Relaxed crystal structures

GeMoO4 (I41md), relaxed in r2SCANh:
{"group": "I4_1md", "cell": {"a": 6.371, "c": 6.081}, "sites": [["Ge", "4a", 0, 0, 0], ["Mo", "4a", 0, 0, 0.4979], ["O", "8b", 0, 0.3041, 0.0167], ["O", "8b", 0, 0.3068, 0.4865]]}

GaMoO4 (I41md), relaxed in r2SCANh:
{"group": "I4_1md", "cell": {"a": 6.384, "c": 6.183}, "sites": [["Ga", "4a", 0, 0, 0], ["Mo", "4a", 0, 0, 0.4809], ["O", "8b", 0, 0.1938, 0.25], ["O", "8b", 0, 0.2075, 0.7659]]}

Ca2MoO5 (C2), relaxed in r2SCANh:
{"group": "C2", "cell": {"a": 10.401, "b": 4.336, "c": 6.432, "beta": 124.37}, "sites": [["Ca", "4c", 0.1964, 0, 0.7429], ["Mo", "2a", 0, 0.0648, 0], ["O", "2a", 0, 0.4707, 0], ["O", "4c", 0.0451, 0.9751, 0.3171], ["O", "4c", 0.2128, 0.9984, 0.1275]]}

SnMoO2 (C2/m), relaxed in r2SCANh:
{"group": "C2/m", "cell": {"a": 5.225, "b": 3.294, "c": 6.958, "beta": 102.8}, "sites": [["Sn", "2a", 0, 0, 0], ["Mo", "2d", 0, 0.5, 0.5], ["O", "4i", 0.1038, 0, 0.3379]]}

Tl2MoO4 (C2), relaxed in r2SCANh:
{"group": "C2", "cell": {"a": 10.459, "b": 6.503, "c": 8.055, "beta": 91.2}, "sites": [["Tl", "2a", 0, 0, 0], ["Tl", "2b", 0, 0.0396, 0.5], ["Tl", "4c", 0.1642, 0.4933, 0.8168], ["Mo", "4c", 0.16, 0.5178, 0.3075], ["O", "4c", 0.0517, 0.7251, 0.3024], ["O", "4c", 0.0828, 0.3158, 0.1977], ["O", "4c", 0.1955, 0.4355, 0.5114], ["O", "4c", 0.1981, 0.0895, 0.7931]]}

Ba6Mo3O14 (P3), relaxed in r2SCANh:
{"group": "P3", "cell": {"a": 9.757, "c": 5.069}, "sites": [["Ba", "3d", 0.004, 0.4315, 0], ["Ba", "3d", 0.329, 0.2315, 0.5399], ["Mo", "1a", 0, 0, 0.0928], ["Mo", "1b", "1/3", "2/3", 0.5605], ["Mo", "1c", "2/3", "1/3", 0.2671], ["O", "1a", 0, 0, 0.7445], ["O", "1b", "1/3", "2/3", 0.2131], ["O", "3d", 0.0597, 0.1914, 0.2118], ["O", "3d", 0.2013, 0.7247, 0.684], ["O", "3d", 0.463, 0.2741, 0.0517], ["O", "3d", 0.5241, 0.1293, 0.4817]]}

Dy2Mo3O12 (P-421m), relaxed in r2SCANh:
{"group": "P-42_1m", "cell": {"a": 7.337, "c": 10.543}, "sites": [["Dy", "4e", 0.1861, 0.6861, 0.2614], ["Mo", "2a", 0, 0, 0], ["Mo", "4e", 0.2067, 0.7067, 0.6443], ["O", "4e", 0.1944, 0.6944, 0.4792], ["O", "4e", 0.3732, 0.8732, 0.6903], ["O", "8f", 0.0047, 0.2253, 0.7038], ["O", "8f", 0.0403, 0.8097, 0.0967]]}

K3MoO4 (Pmn21), relaxed in r2SCANh:
{"group": "Pmn2_1", "cell": {"a": 8.439, "b": 6.55, "c": 6.048}, "sites": [["K", "2a", 0, 0.1501, 0], ["K", "4b", 0.2406, 0.3231, 0.4818], ["Mo", "2a", 0, 0.8198, 0.4656], ["O", "2a", 0, 0.0822, 0.5669], ["O", "2a", 0, 0.7693, 0.17], ["O", "4b", 0.194, 0.7211, 0.5484]]}
